Relaxed structures: P63/mmc LiO(10-12) on R3m RbIO3(11-20)

2 cells of LiO(10-12) on 2 of RbIO3(11-20), with [1-210] along [1-102]; the film is strained by +2.0% and −3.6% in the plane and +1.0% along its normal. The learned potential PET-MAD placed the film on the substrate, for up to three pairs of terminations. DFT then relaxed up to 6 Å on each side of the interface, with the rest of the substrate held and the rest of the film rigid, and the same atoms of each slab alone.

The interface (12 I, 64 Li, 100 O and 12 Rb atoms), relaxed in r2SCAN+rVV10:
188
Lattice="0.0132 6.3239 0 -8.9367 0 0 0 0 50.4" pbc="T T F"
O -6.661 1.741 7.059
O -2.193 1.741 7.059
I -6.609 0.272 8.119
I -2.141 0.272 8.119
O -4.798 6.238 8.184
O -0.33 6.238 8.184
Rb -8.902 3.224 8.268
Rb -4.433 3.224 8.268
O -6.841 1.084 9.739
O -2.373 1.084 9.739
O -6.773 4.351 9.909
O -2.305 4.351 9.909
O -4.817 2.99 11.34
O -0.349 2.99 11.34
I -6.64 3.216 11.342
I -2.171 3.216 11.342
Rb -4.486 6.262 11.353
Rb -0.017 6.262 11.353
O -6.787 4.411 12.726
O -2.319 4.411 12.726
O -6.794 1.249 13.125
O -2.325 1.249 13.125
I -6.647 0.079 14.504
I -2.178 0.079 14.504
Rb -4.461 3.163 14.504
Rb 0.007 3.163 14.504
O -4.831 6.191 14.504
O -0.363 6.191 14.504
O -6.794 1.249 15.883
O -2.325 1.249 15.883
O -6.787 4.411 16.282
O -2.319 4.411 16.282
Rb -4.468 0.001 17.661
Rb 0.001 0.001 17.661
O -4.838 3.029 17.661
O -0.369 3.029 17.661
I -6.64 3.241 17.661
I -2.172 3.241 17.661
O -6.787 4.411 19.041
O -2.319 4.411 19.041
O -6.794 1.249 19.439
O -2.325 1.249 19.439
I -6.599 0.087 20.83
I -2.177 0.099 20.842
Rb -8.907 3.121 20.79
Rb -4.505 3.122 20.779
O -4.777 6.175 20.764
O -0.359 6.196 20.844
O -2.334 1.244 22.234
O -6.677 1.268 22.21
O -6.869 4.342 22.362
O -0.523 3.621 23.523
O -4.692 3.387 23.697
Rb -8.805 0.225 23.866
I -6.469 3.573 23.955
Rb -4.421 0.478 24.188
I -1.85 3.471 24.778
O -6.564 5.047 24.989
O -1.154 2.047 25.675
O -1.206 4.81 25.84
O -3.381 3.032 26.577
O -3.523 6.208 26.597
Li -8.488 4.778 26.841
Li -8.616 1.684 26.895
O -4.803 3.175 27.019
Li -6.052 4.857 26.964
O -7.587 0.105 27.131
O -7.492 3.188 27.151
O -4.844 0.024 27.336
Li -1.755 6.147 27.335
Li -6.091 1.606 27.361
Li -3.623 1.484 27.542
Li -1.673 3.099 27.595
Li -3.695 4.664 27.564
O -8.827 0.074 28.019
O -8.709 3.214 28.072
O -2.042 1.524 28.729
O -2.044 4.68 28.737
Li -7.13 3.2 29.094
Li -7.155 6.316 29.05
O -6.058 1.592 29.388
O -6.061 4.758 29.398
Li -4.703 6.311 29.409
O -3.329 1.582 29.538
Li -0.2 1.552 29.503
Li -4.707 3.16 29.485
O -3.33 4.704 29.542
Li -0.197 4.741 29.506
Li -2.234 3.128 29.921
Li -2.214 6.293 29.866
O -7.298 1.585 30.27
O -7.297 4.754 30.293
O -0.593 3.144 30.908
O -0.589 6.306 30.905
Li -5.704 1.57 31.324
Li -5.698 4.732 31.324
O -4.607 0.021 31.59
O -4.601 3.182 31.59
Li -3.222 1.571 31.691
Li -7.687 3.154 31.691
Li -3.215 4.733 31.691
Li -7.68 6.315 31.691
O -1.833 3.12 31.796
O -1.826 6.282 31.796
Li -0.737 1.568 32.064
Li -0.73 4.73 32.064
O -5.815 3.112 32.513
O -5.808 6.274 32.513
O -8.06 1.608 33.085
O -8.054 4.77 33.085
Li -4.203 3.151 33.536
Li -4.197 6.313 33.536
O -3.106 1.601 33.802
O -3.1 4.763 33.802
Li -6.192 1.573 33.903
Li -1.72 3.152 33.903
Li -6.186 4.734 33.903
Li -1.714 6.314 33.903
O -0.338 1.54 34.008
O -0.332 4.701 34.008
Li -8.172 3.149 34.276
Li -8.166 6.311 34.276
O -4.32 1.531 34.725
O -4.314 4.693 34.725
O -6.566 0.027 35.297
O -6.559 3.189 35.297
Li -2.709 1.57 35.748
Li -2.702 4.732 35.748
O -1.612 0.021 36.014
O -1.605 3.182 36.014
Li -0.226 1.571 36.114
Li -4.691 3.154 36.115
Li -0.219 4.733 36.114
Li -4.684 6.315 36.115
O -7.774 3.12 36.22
O -7.767 6.282 36.22
Li -6.678 1.568 36.488
Li -6.671 4.73 36.488
O -2.819 3.112 36.937
O -2.812 6.274 36.937
O -5.065 1.608 37.509
O -5.058 4.77 37.509
Li -1.207 3.151 37.96
Li -1.201 6.313 37.96
O -0.111 1.601 38.226
O -0.104 4.763 38.226
Li -3.196 1.573 38.327
Li -7.662 3.152 38.326
Li -3.19 4.734 38.327
Li -7.655 6.314 38.326
O -6.279 1.54 38.432
O -6.272 4.701 38.432
Li -5.177 3.149 38.7
Li -5.17 6.311 38.7
O -1.35 1.57 39.115
O -1.344 4.732 39.115
O -3.541 3.154 39.758
O -3.534 6.316 39.758
Li -8.614 1.576 40.067
Li -8.607 4.738 40.067
Li -1.688 3.149 40.446
O -7.575 3.158 40.416
O -7.568 6.32 40.416
Li -1.682 6.311 40.446
Li -6.188 1.571 40.594
O -4.787 3.151 40.63
Li -6.181 4.733 40.594
O -4.78 6.313 40.63
Li -3.7 1.571 40.956
Li -3.694 4.732 40.956
O -8.841 3.155 41.247
O -8.834 6.317 41.247
O -2.061 1.572 42.103
O -2.054 4.734 42.103
Li -0.084 1.574 42.389
Li -0.077 4.736 42.389
Li -7.218 3.153 42.526
Li -7.211 6.315 42.526
O -6.126 1.572 42.601
O -6.12 4.734 42.601
Li -4.906 3.15 42.707
Li -4.9 6.312 42.707
O -3.37 1.575 42.898
O -3.363 4.737 42.898
Li -2.415 3.153 43.136
Li -2.408 6.315 43.136
O -7.433 1.572 43.37
O -7.427 4.734 43.37

The strained slab of P63/mmc LiO(10-12) alone (64 Li and 64 O atoms), relaxed in r2SCAN+rVV10:
128
Lattice="0.0132 6.3239 0 -8.9367 0 0 0 0 30.24" pbc="T T F"
O -3.414 3.16 6.736
O -3.407 6.32 6.736
Li -8.416 1.58 6.978
Li -8.409 4.742 6.981
O -7.468 3.159 7.22
O -7.461 6.321 7.22
Li -5.919 1.581 7.383
Li -5.911 4.743 7.38
O -4.724 3.161 7.509
O -4.717 6.323 7.509
Li -3.624 1.579 7.59
Li -3.618 4.741 7.595
Li -1.816 3.159 7.71
Li -1.81 6.32 7.71
O -8.793 0 8.012
O -8.787 3.161 8.012
O -2.002 1.577 8.868
O -1.994 4.739 8.869
Li -7.129 3.161 9.154
Li -7.122 6.323 9.154
Li -4.657 0.001 9.501
O -6.058 1.581 9.495
Li -4.651 3.161 9.501
O -6.051 4.743 9.495
Li -0.208 1.581 9.649
O -3.268 1.575 9.705
O -3.261 4.737 9.705
Li -0.202 4.743 9.652
Li -2.223 3.156 10.052
Li -2.216 6.318 10.052
O -7.305 1.576 10.37
O -7.298 4.738 10.37
O -0.568 0 11.019
O -0.56 3.162 11.018
Li -5.673 1.581 11.434
Li -5.666 4.743 11.434
O -4.576 0.031 11.699
O -4.569 3.193 11.699
Li -7.662 0.002 11.801
Li -3.19 1.582 11.8
Li -7.655 3.164 11.801
Li -3.183 4.744 11.8
O -1.801 3.131 11.905
O -1.794 6.293 11.905
Li -0.705 1.579 12.173
Li -0.699 4.741 12.173
O -5.783 3.123 12.622
O -5.777 6.285 12.622
O -8.029 1.619 13.194
O -8.022 4.781 13.194
Li -4.178 0 13.646
Li -4.172 3.162 13.646
O -3.075 1.612 13.911
O -3.068 4.774 13.911
Li -1.696 0.001 14.012
Li -6.161 1.583 14.013
Li -1.689 3.163 14.012
Li -6.154 4.745 14.013
O -0.306 1.55 14.117
O -0.3 4.712 14.117
Li -8.141 3.16 14.385
Li -8.134 6.322 14.385
O -4.288 1.542 14.834
O -4.282 4.704 14.834
O -6.534 0.038 15.406
O -6.528 3.2 15.406
Li -2.677 1.581 15.857
Li -2.67 4.743 15.857
O -1.58 0.031 16.123
O -1.573 3.193 16.123
Li -4.666 0.002 16.225
Li -0.194 1.582 16.224
Li -4.659 3.164 16.225
Li -0.188 4.744 16.224
O -7.742 3.131 16.329
O -7.736 6.293 16.329
Li -6.646 1.579 16.597
Li -6.64 4.741 16.597
O -2.787 3.123 17.046
O -2.781 6.285 17.046
O -5.033 1.619 17.618
O -5.027 4.781 17.618
Li -1.182 0 18.069
Li -1.176 3.162 18.069
O -0.079 1.612 18.335
O -0.072 4.774 18.335
Li -7.636 0.001 18.436
Li -3.165 1.583 18.436
Li -7.63 3.163 18.436
Li -3.158 4.745 18.436
O -6.247 1.55 18.541
O -6.241 4.712 18.541
Li -5.145 3.16 18.809
Li -5.138 6.322 18.809
O -1.319 1.581 19.224
O -1.312 4.742 19.224
O -3.516 0.003 19.867
O -3.509 3.165 19.867
Li -8.582 1.587 20.176
Li -8.576 4.748 20.176
O -7.55 0.007 20.525
O -7.543 3.169 20.525
Li -1.657 3.16 20.556
Li -1.65 6.322 20.556
O -4.762 0 20.739
Li -6.157 1.582 20.704
O -4.755 3.162 20.739
Li -6.15 4.744 20.704
Li -3.669 1.581 21.065
Li -3.662 4.743 21.065
O -8.816 0.004 21.356
O -8.809 3.166 21.356
O -2.029 1.583 22.213
O -2.023 4.745 22.213
Li -0.052 1.585 22.498
Li -0.046 4.747 22.498
Li -7.193 0.002 22.635
Li -7.186 3.163 22.635
O -6.095 1.583 22.71
O -6.088 4.745 22.71
Li -4.875 3.16 22.816
Li -4.868 6.322 22.816
O -3.339 1.586 23.008
O -3.332 4.748 23.008
Li -2.39 0.002 23.246
Li -2.383 3.164 23.246
O -7.402 1.583 23.48
O -7.395 4.745 23.48

The interface (12 I, 64 Li, 100 O and 12 Rb atoms), relaxed in r2SCAN+rVV10:
188
Lattice="0.0132 6.3239 0 -8.9367 0 0 0 0 50.4" pbc="T T F"
O -6.661 1.741 6.505
O -2.193 1.741 6.505
I -6.609 0.272 7.565
I -2.141 0.272 7.565
O -4.798 6.238 7.63
O -0.33 6.238 7.63
Rb -8.902 3.224 7.714
Rb -4.433 3.224 7.714
O -6.841 1.084 9.185
O -2.373 1.084 9.185
O -6.773 4.351 9.355
O -2.305 4.351 9.355
O -4.817 2.99 10.787
O -0.349 2.99 10.787
I -6.64 3.216 10.788
I -2.171 3.216 10.788
Rb -4.486 6.262 10.799
Rb -0.017 6.262 10.799
O -6.787 4.411 12.172
O -2.319 4.411 12.172
O -6.794 1.249 12.571
O -2.325 1.249 12.571
I -6.647 0.079 13.95
I -2.178 0.079 13.95
Rb -4.461 3.163 13.95
Rb 0.007 3.163 13.95
O -4.831 6.191 13.95
O -0.363 6.191 13.95
O -6.794 1.249 15.329
O -2.325 1.249 15.329
O -6.787 4.411 15.728
O -2.319 4.411 15.728
Rb -4.468 0.001 17.107
Rb 0.001 0.001 17.107
O -4.838 3.029 17.107
O -0.369 3.029 17.107
I -6.64 3.241 17.107
I -2.172 3.241 17.107
O -6.787 4.411 18.487
O -2.319 4.411 18.487
O -6.794 1.249 18.885
O -2.325 1.249 18.885
Rb -4.449 3.162 20.229
O -4.796 6.165 20.218
I -6.598 0.134 20.303
I -2.163 0.115 20.308
Rb -0.024 3.158 20.274
O -0.333 6.215 20.313
O -2.285 1.341 21.642
O -6.649 1.358 21.629
O -2.772 4.494 22.049
O -0.367 3.621 23.066
Rb -8.712 0.258 23.341
Rb -4.375 0.465 23.52
I -2.116 3.591 23.502
O -6.256 4.709 23.699
O -2.149 5.013 24.652
O -4.664 2.862 25.103
I -6.042 4.047 25.368
O -1.448 2.284 25.462
Li -0.612 4.167 25.777
O -8.407 5.611 26.011
Li -0.658 0.735 26.086
O -5.114 5.418 26.102
Li -3.158 2.336 26.429
Li -3.106 5.34 26.402
O -0.494 2.503 26.615
O -0.605 5.519 27.033
O -2.917 0.682 27.521
O -2.902 3.84 27.606
Li -7.905 2.25 27.878
Li -7.839 5.488 27.883
O -6.795 3.833 28.223
Li -5.406 5.507 28.225
O -6.827 0.738 28.311
Li -1.017 3.883 28.31
Li -1.065 0.599 28.51
O -4.109 0.707 28.462
Li -5.454 2.235 28.518
O -4.149 3.832 28.463
Li -3.002 2.27 28.78
Li -3.046 5.419 28.79
O -8.1 0.734 29.149
O -8.073 3.822 29.058
O -1.381 2.245 29.768
O -1.393 5.43 29.779
Li -6.494 0.664 30.216
Li -6.482 3.862 30.171
Li -8.463 2.268 30.538
O -5.382 2.274 30.512
O -5.377 5.429 30.501
Li -4.023 0.692 30.59
Li -4.026 3.858 30.589
Li -8.473 5.45 30.563
O -2.614 2.267 30.67
O -2.622 5.429 30.677
Li -1.521 3.841 30.94
Li -1.542 0.69 30.98
O -6.623 2.237 31.392
O -6.616 5.399 31.392
O -8.869 0.733 31.964
O -8.862 3.894 31.964
Li -5.011 2.276 32.415
Li -5.005 5.437 32.415
O -3.914 0.726 32.681
O -3.908 3.888 32.681
Li -7 0.697 32.782
Li -2.529 2.277 32.782
Li -6.994 3.859 32.782
Li -2.522 5.439 32.782
O -1.146 0.664 32.887
O -1.14 3.826 32.887
Li -0.044 2.274 33.155
Li -0.037 5.436 33.155
O -5.128 0.656 33.604
O -5.122 3.818 33.604
O -7.367 2.314 34.176
O -7.361 5.475 34.176
Li -3.517 0.695 34.627
Li -3.51 3.857 34.627
O -2.413 2.307 34.893
O -2.407 5.469 34.893
Li -1.034 0.696 34.994
Li -5.499 2.278 34.994
Li -1.028 3.858 34.994
Li -5.492 5.44 34.994
O -8.582 2.245 35.099
O -8.575 5.407 35.099
Li -7.486 0.693 35.367
Li -7.479 3.855 35.367
O -3.627 2.237 35.816
O -3.62 5.399 35.816
O -5.873 0.733 36.388
O -5.866 3.894 36.388
Li -2.016 2.276 36.839
Li -2.009 5.437 36.839
O -0.919 0.726 37.105
O -0.912 3.888 37.105
Li -4.005 0.697 37.206
Li -8.47 2.277 37.206
Li -3.998 3.859 37.206
Li -8.463 5.439 37.206
O -7.087 0.664 37.311
O -7.081 3.826 37.311
Li -5.985 2.274 37.579
Li -5.978 5.436 37.579
O -2.132 0.656 38.028
O -2.126 3.818 38.028
O -4.372 2.314 38.6
O -4.365 5.475 38.6
Li -0.491 0.689 39.003
Li -0.485 3.851 39.003
O -8.355 2.277 39.33
Li -2.503 2.261 39.348
O -8.348 5.439 39.33
Li -2.497 5.423 39.348
Li -6.985 0.695 39.47
O -5.594 2.291 39.503
Li -6.978 3.857 39.47
O -5.587 5.453 39.503
Li -4.503 0.716 39.774
Li -4.497 3.878 39.774
O -0.684 2.26 40.169
O -0.677 5.422 40.169
O -2.916 0.732 40.824
O -2.909 3.894 40.824
Li -8.001 2.256 41.348
Li -7.995 5.418 41.348
Li -0.995 0.672 41.412
Li -0.989 3.834 41.412
Li -5.586 2.296 41.529
Li -5.579 5.458 41.529
O -6.831 0.706 41.572
O -6.824 3.868 41.572
O -4.134 0.728 41.747
O -4.128 3.889 41.747
Li -2.944 2.311 41.93
Li -2.938 5.473 41.93
O -8.146 0.665 42.291
O -8.14 3.827 42.291
O -1.373 2.402 43.037
O -1.367 5.564 43.037
Li -3.441 0.735 43.644
Li -3.435 3.897 43.644
Li -0.473 0.833 43.655
Li -0.466 3.995 43.655
O -2.62 2.317 43.886
O -2.613 5.479 43.886

The strained slab of P63/mmc LiO(10-12) alone (64 Li and 64 O atoms), relaxed in r2SCAN+rVV10:
128
Lattice="0.0132 6.3239 0 -8.9367 0 0 0 0 32" pbc="T T F"
O -1.019 2.256 6.781
Li -0.12 0.718 7.132
Li -0.111 3.788 7.131
O -8.316 5.414 7.26
Li -2.473 2.262 7.879
Li -2.506 5.424 7.859
O -0.641 5.417 8.126
O -0.508 2.255 8.226
O -2.903 0.665 8.863
O -2.897 3.861 8.862
Li -7.818 5.415 9.08
Li -7.847 2.252 9.275
O -6.809 0.677 9.615
O -6.803 3.826 9.616
O -4.133 0.677 9.743
Li -1.005 0.66 9.657
O -4.126 3.841 9.743
Li -0.998 3.861 9.655
Li -5.447 2.252 9.77
Li -5.459 5.414 9.766
Li -3.049 2.26 10.109
Li -3.06 5.422 10.117
O -8.091 0.676 10.442
O -8.084 3.828 10.443
O -1.395 2.268 11.073
O -1.392 5.429 11.064
Li -6.498 0.663 11.524
Li -6.491 3.826 11.524
O -5.362 2.253 11.814
Li -8.458 5.426 11.803
O -5.357 5.415 11.812
Li -4.013 0.684 11.907
Li -8.476 2.268 11.852
Li -4.007 3.843 11.907
O -2.622 2.261 11.979
O -2.614 5.423 11.976
Li -1.517 0.681 12.243
Li -1.511 3.846 12.242
O -6.61 2.229 12.69
O -6.603 5.391 12.69
O -8.855 0.724 13.261
O -8.849 3.886 13.261
Li -4.998 2.267 13.713
Li -4.992 5.429 13.713
O -3.901 0.718 13.978
O -3.895 3.88 13.978
Li -6.987 0.689 14.08
Li -2.516 2.268 14.079
Li -6.981 3.851 14.08
Li -2.509 5.43 14.079
O -1.133 0.656 14.184
O -1.127 3.818 14.184
Li -0.031 2.266 14.452
Li -0.024 5.428 14.452
O -5.115 0.648 14.901
O -5.109 3.809 14.901
O -7.354 2.305 15.473
O -7.348 5.467 15.473
Li -3.504 0.686 15.925
Li -3.497 3.848 15.925
O -2.4 2.299 16.19
O -2.393 5.46 16.19
Li -1.021 0.687 16.291
Li -5.486 2.27 16.292
Li -1.014 3.849 16.291
Li -5.479 5.432 16.292
O -8.569 2.237 16.396
O -8.562 5.399 16.396
Li -7.473 0.685 16.664
Li -7.466 3.846 16.664
O -3.614 2.229 17.113
O -3.607 5.391 17.113
O -5.86 0.724 17.685
O -5.853 3.886 17.685
Li -2.002 2.267 18.137
Li -1.996 5.429 18.137
O -0.906 0.718 18.402
O -0.899 3.88 18.402
Li -3.991 0.689 18.504
Li -8.457 2.268 18.503
Li -3.985 3.851 18.504
Li -8.45 5.43 18.503
O -7.074 0.656 18.608
O -7.067 3.818 18.608
Li -5.972 2.266 18.876
Li -5.965 5.428 18.876
O -2.119 0.648 19.325
O -2.113 3.809 19.325
O -4.359 2.305 19.897
O -4.352 5.467 19.897
Li -0.478 0.681 20.3
Li -0.472 3.843 20.3
O -8.342 2.268 20.627
Li -2.49 2.253 20.645
O -8.335 5.43 20.627
Li -2.484 5.415 20.645
Li -6.972 0.686 20.768
O -5.581 2.283 20.8
Li -6.965 3.848 20.768
O -5.574 5.444 20.8
Li -4.49 0.708 21.072
Li -4.484 3.869 21.072
O -0.671 2.251 21.467
O -0.664 5.413 21.467
O -2.903 0.724 22.121
O -2.896 3.885 22.121
Li -7.988 2.247 22.646
Li -7.982 5.409 22.646
Li -0.982 0.664 22.71
Li -0.976 3.826 22.71
Li -5.573 2.288 22.827
Li -5.566 5.45 22.827
O -6.817 0.698 22.869
O -6.811 3.86 22.869
O -4.121 0.719 23.044
O -4.115 3.881 23.044
Li -2.931 2.302 23.227
Li -2.925 5.464 23.227
O -8.133 0.657 23.588
O -8.127 3.819 23.588
O -1.36 2.393 24.334
O -1.354 5.555 24.334
Li -3.428 0.727 24.942
Li -3.422 3.888 24.942
Li -0.46 0.825 24.952
Li -0.453 3.987 24.952
O -2.607 2.308 25.183
O -2.6 5.47 25.183
